Relaxed structures: Pnma SrNbO3(101) on Im-3m W(110)

1 cell of SrNbO3(101) on 9 of W(110), with [10-1] along [1-12]; the film is strained by +1.9% and −3.7% in the plane and +0.4% along its normal. The learned potential PET-MAD placed the film on the substrate, for up to three pairs of terminations. DFT then relaxed up to 6 Å on each side of the interface, with the rest of the substrate held and the rest of the film rigid, and the same atoms of each slab alone.

The interface (12 Nb, 36 O, 12 Sr and 54 W atoms), relaxed in r2SCAN+rVV10:
114
Lattice="0 7.7376 0 -8.2069 0 0 0 0 38.4" pbc="T T F"
W -7.294 1.292 7.318
W -4.559 1.292 7.318
W -1.823 1.292 7.318
W -8.206 3.872 7.318
W -5.47 3.872 7.318
W -2.735 3.872 7.318
W -6.382 6.451 7.318
W -3.647 6.451 7.318
W -0.911 6.451 7.318
W -8.206 0.001 9.469
W -5.47 0.001 9.469
W -2.734 0.001 9.469
W -6.382 2.58 9.469
W -3.646 2.58 9.469
W -0.911 2.58 9.469
W -7.294 5.16 9.469
W -4.558 5.16 9.469
W -1.823 5.16 9.469
W -7.295 1.29 11.697
W -4.559 1.29 11.697
W -1.824 1.29 11.697
W -5.471 3.869 11.697
W -2.736 3.869 11.697
W 0 3.869 11.697
W -6.383 6.448 11.697
W -3.647 6.448 11.697
W -0.912 6.448 11.697
W -5.462 0.005 13.934
W -6.375 2.582 13.916
W -3.64 2.574 13.926
W -0.914 2.574 13.932
W -7.3 5.161 13.92
W -4.55 5.166 13.93
W -1.833 5.163 13.922
W -8.204 7.734 13.931
W -2.734 7.736 13.934
W -7.306 1.267 16.146
W -0.014 3.846 16.103
W -5.445 3.903 16.102
W -4.547 1.277 16.168
W -1.844 1.298 16.196
W -2.736 3.861 16.16
W -6.341 6.456 16.168
W -3.645 6.456 16.216
W -0.916 6.471 16.162
W -6.336 2.627 18.218
W -7.306 5.139 18.27
W -1.816 5.112 18.324
W -8.201 7.695 18.288
W -3.658 2.569 18.381
W -5.52 0.026 18.459
W -2.742 0.024 18.524
W -0.829 2.573 18.493
W -4.538 5.168 18.561
O -6.315 0.036 20.624
O -2.623 0.01 20.663
O -0.442 2.05 20.687
Nb -6.516 2.12 20.672
O -4.546 5.525 20.662
Nb -6.669 5.729 20.683
Nb -2.41 5.678 20.741
Nb -2.576 2.107 20.755
O -4.6 2.099 21.407
O -0.445 5.858 21.385
O -6.645 3.917 21.581
O -2.468 3.898 21.654
Sr -4.594 0.099 22.701
Sr -0.5 0.019 22.801
Sr -0.424 3.86 23.012
Sr -4.584 4.001 22.963
O -6.837 1.581 23.205
O -2.411 1.581 23.169
O -6.461 6.237 23.192
O -2.714 6.248 23.191
O -6.567 3.912 24.858
O -2.595 3.911 24.851
Nb -6.644 1.936 25.025
O -4.589 1.877 24.998
Nb -2.52 1.939 25.014
O -0.479 5.831 24.958
Nb -6.63 5.888 25.018
Nb -2.532 5.883 25.016
O -0.489 2.053 25.252
O -4.582 5.888 25.276
O -6.702 0.042 25.595
O -2.458 0.045 25.586
Sr -4.588 0.078 27.012
Sr -4.588 3.949 26.979
O -6.531 2.244 27.116
O -2.641 2.254 27.115
O -6.751 5.582 27.111
O -2.418 5.574 27.109
Sr -0.481 7.706 27.136
Sr -0.48 3.849 27.151
O -6.394 0.045 28.806
O -2.772 0.045 28.797
O -0.483 1.817 28.948
O -4.584 5.606 28.945
Nb -6.635 1.973 29.14
Nb -2.537 1.974 29.137
Nb -6.638 5.853 29.136
Nb -2.528 5.853 29.132
O -0.48 6.077 29.222
O -4.585 2.173 29.303
O -6.865 3.914 29.418
O -2.306 3.914 29.419
Sr -4.584 0.149 30.988
Sr -4.577 4.18 30.967
O -6.903 1.687 31.119
O -2.277 1.688 31.118
Sr -0.482 3.532 31.089
O -6.358 6.093 31.096
O -2.808 6.094 31.096
Sr -0.485 7.657 31.165

The strained slab of Pnma SrNbO3(101) alone (12 Nb, 36 O and 12 Sr atoms), relaxed in r2SCAN+rVV10:
60
Lattice="0 7.7376 0 -8.2069 0 0 0 0 24" pbc="T T F"
O -6.579 0.026 6.87
O -2.516 0.026 6.867
O -0.444 1.955 7.237
O -4.547 5.809 7.239
Nb -6.613 1.925 7.252
Nb -2.481 1.924 7.253
O -4.547 1.974 7.281
O -0.444 5.839 7.284
Nb -6.601 5.864 7.252
Nb -2.494 5.865 7.253
O -6.613 3.895 7.362
O -2.482 3.895 7.365
Sr -4.548 3.895 9.038
Sr -4.548 0.034 9.08
Sr -0.443 3.885 9.119
Sr -0.442 0.009 9.178
O -6.641 1.703 9.167
O -2.452 1.698 9.167
O -6.573 6.1 9.166
O -2.52 6.105 9.166
O -6.407 3.901 10.866
O -2.686 3.901 10.859
O -4.546 1.788 11.127
O -0.443 5.673 11.1
Nb -6.596 1.967 11.172
Nb -2.497 1.968 11.172
O -0.443 2.14 11.221
Nb -6.609 5.833 11.169
Nb -2.483 5.832 11.168
O -4.546 5.996 11.247
O -6.784 0.033 11.464
O -2.31 0.033 11.47
Sr -4.548 0.071 13.097
Sr -4.548 3.942 13.064
O -6.491 2.237 13.201
O -2.601 2.246 13.2
Sr -0.44 3.841 13.236
O -6.711 5.575 13.196
O -2.378 5.566 13.194
Sr -0.442 7.698 13.221
O -6.354 0.038 14.891
O -2.732 0.038 14.882
O -0.443 1.81 15.033
O -4.544 5.599 15.03
Nb -6.595 1.966 15.225
Nb -2.497 1.967 15.222
Nb -6.598 5.845 15.221
Nb -2.489 5.845 15.217
O -0.44 6.07 15.307
O -4.545 2.166 15.388
O -6.825 3.906 15.503
O -2.266 3.906 15.504
Sr -4.544 0.141 17.073
Sr -4.537 4.173 17.052
O -6.863 1.68 17.204
O -2.237 1.681 17.203
Sr -0.442 3.525 17.174
O -6.318 6.086 17.181
O -2.768 6.087 17.181
Sr -0.446 7.65 17.25

The interface (12 Nb, 36 O, 12 Sr and 54 W atoms), relaxed in r2SCAN+rVV10:
114
Lattice="0 7.7376 0 -8.2069 0 0 0 0 38.4" pbc="T T F"
W -7.294 1.292 6.753
W -4.559 1.292 6.753
W -1.823 1.292 6.753
W -8.206 3.872 6.753
W -5.47 3.872 6.753
W -2.735 3.872 6.753
W -6.382 6.451 6.753
W -3.647 6.451 6.753
W -0.911 6.451 6.753
W -8.206 0.001 8.904
W -5.47 0.001 8.904
W -2.734 0.001 8.904
W -6.382 2.58 8.904
W -3.646 2.58 8.904
W -0.911 2.58 8.904
W -7.294 5.16 8.904
W -4.558 5.16 8.904
W -1.823 5.16 8.904
W -7.295 1.29 11.132
W -4.559 1.29 11.132
W -1.824 1.29 11.132
W -5.471 3.869 11.132
W -2.736 3.869 11.132
W 0 3.869 11.132
W -6.383 6.448 11.132
W -3.647 6.448 11.132
W -0.912 6.448 11.132
W -6.382 2.578 13.358
W -3.647 2.579 13.361
W -0.911 2.577 13.36
W -7.294 5.159 13.361
W -4.558 5.159 13.361
W -1.823 5.158 13.363
W -5.471 7.736 13.362
W -2.736 7.736 13.363
W -0.001 7.735 13.362
W -7.291 1.289 15.601
W -4.56 1.285 15.612
W -1.828 1.285 15.607
W -8.203 3.869 15.607
W -5.471 3.865 15.599
W -2.73 3.869 15.606
W -6.382 6.448 15.606
W -0.914 6.439 15.61
W -3.644 6.455 15.611
W -8.197 0.015 17.741
W -4.565 5.141 17.736
W -5.465 0.004 17.8
W -2.723 0.014 17.813
W -6.378 2.577 17.785
W -3.638 2.58 17.777
W -0.914 2.575 17.769
W -1.833 5.143 17.806
W -7.296 5.151 17.784
Sr -4.26 6.066 20.877
Sr -0.171 6.67 20.879
Sr -0.177 2.969 21.044
Sr -4.268 2.063 21.086
O -5.983 0.13 21.366
O -2.537 0.123 21.364
O -6.652 4.872 21.367
O -1.908 4.882 21.365
O -6.376 2.491 22.809
O -2.163 2.493 22.808
O -4.271 4.426 23.041
O -0.163 0.456 23.081
Nb -6.301 0.527 23.163
Nb -2.237 0.528 23.164
Nb -6.328 4.456 23.159
Nb -2.212 4.457 23.162
O -4.265 0.672 23.474
O -0.169 4.411 23.472
O -6.268 6.36 23.741
O -2.27 6.361 23.739
Sr -0.167 6.397 25.14
O -6.422 0.901 25.222
O -2.11 0.896 25.222
Sr -0.165 2.526 25.168
O -6.223 4.079 25.22
O -2.319 4.086 25.22
Sr -4.268 6.327 25.232
Sr -4.267 2.444 25.293
O -6.511 6.358 26.93
O -2.022 6.358 26.948
O -4.269 0.385 27.137
Nb -6.328 0.563 27.209
Nb -2.208 0.563 27.212
O -0.165 4.245 27.192
Nb -6.317 4.418 27.212
Nb -2.221 4.419 27.215
O -4.269 4.605 27.236
O -0.164 0.727 27.274
O -6.117 2.49 27.539
O -2.422 2.489 27.527
O -6.301 0.288 29.236
O -2.237 0.299 29.24
O -6.348 4.689 29.239
O -2.191 4.678 29.242
Sr -0.169 6.374 29.189
Sr -0.17 2.506 29.316
Sr -4.269 6.361 29.274
Sr -4.271 2.503 29.386
O -0.168 0.535 31.082
O -4.273 0.558 31.117
O -6.337 2.499 31.084
O -2.206 2.5 31.097
O -4.273 4.444 31.096
O -0.168 4.46 31.117
Nb -6.324 0.519 31.154
Nb -2.214 0.521 31.159
Nb -6.332 4.487 31.162
Nb -2.206 4.486 31.167
O -6.317 6.371 31.636
O -2.232 6.372 31.635

The strained slab of Pnma SrNbO3(101) alone (12 Nb, 36 O and 12 Sr atoms), relaxed in r2SCAN+rVV10:
60
Lattice="0 7.7376 0 -8.2069 0 0 0 0 24" pbc="T T F"
Sr -0.165 6.424 6.832
O -6.113 0.234 6.868
O -2.418 0.239 6.865
O -6.52 4.719 6.861
O -2.011 4.714 6.859
Sr -4.265 6.272 6.898
Sr -4.266 2.276 7.015
Sr -0.165 2.718 6.954
O -6.391 2.474 8.447
O -2.142 2.474 8.454
O -0.163 0.456 8.694
O -4.267 4.346 8.661
Nb -6.316 0.534 8.795
Nb -2.217 0.534 8.795
Nb -6.313 4.417 8.793
Nb -2.22 4.417 8.794
O -0.163 4.456 8.948
O -4.266 0.642 8.958
O -6.231 6.343 9.197
O -2.302 6.343 9.189
O -2.128 0.841 10.795
O -6.404 0.851 10.794
O -6.239 4.097 10.792
O -2.294 4.106 10.793
Sr -0.166 6.378 10.789
Sr -0.165 2.516 10.854
Sr -4.266 6.316 10.89
Sr -4.264 2.426 10.985
O -6.508 6.342 12.542
O -2.02 6.343 12.56
O -4.267 0.369 12.749
Nb -6.326 0.547 12.821
Nb -2.206 0.547 12.824
O -0.163 4.229 12.804
Nb -6.315 4.403 12.824
Nb -2.219 4.403 12.827
O -4.267 4.589 12.848
O -0.162 0.711 12.886
O -2.42 2.474 13.139
O -6.115 2.474 13.151
O -6.299 0.272 14.848
Sr -0.167 6.358 14.801
O -2.235 0.283 14.852
Sr -0.167 2.49 14.928
O -6.346 4.673 14.851
O -2.189 4.662 14.854
Sr -4.267 6.345 14.886
Sr -4.269 2.488 14.998
O -4.271 0.542 16.729
O -0.166 0.519 16.695
O -6.335 2.484 16.696
O -2.204 2.484 16.709
O -4.271 4.428 16.709
O -0.166 4.444 16.729
Nb -6.322 0.504 16.767
Nb -2.212 0.505 16.771
Nb -6.33 4.471 16.774
Nb -2.204 4.47 16.779
O -6.315 6.355 17.248
O -2.23 6.356 17.247
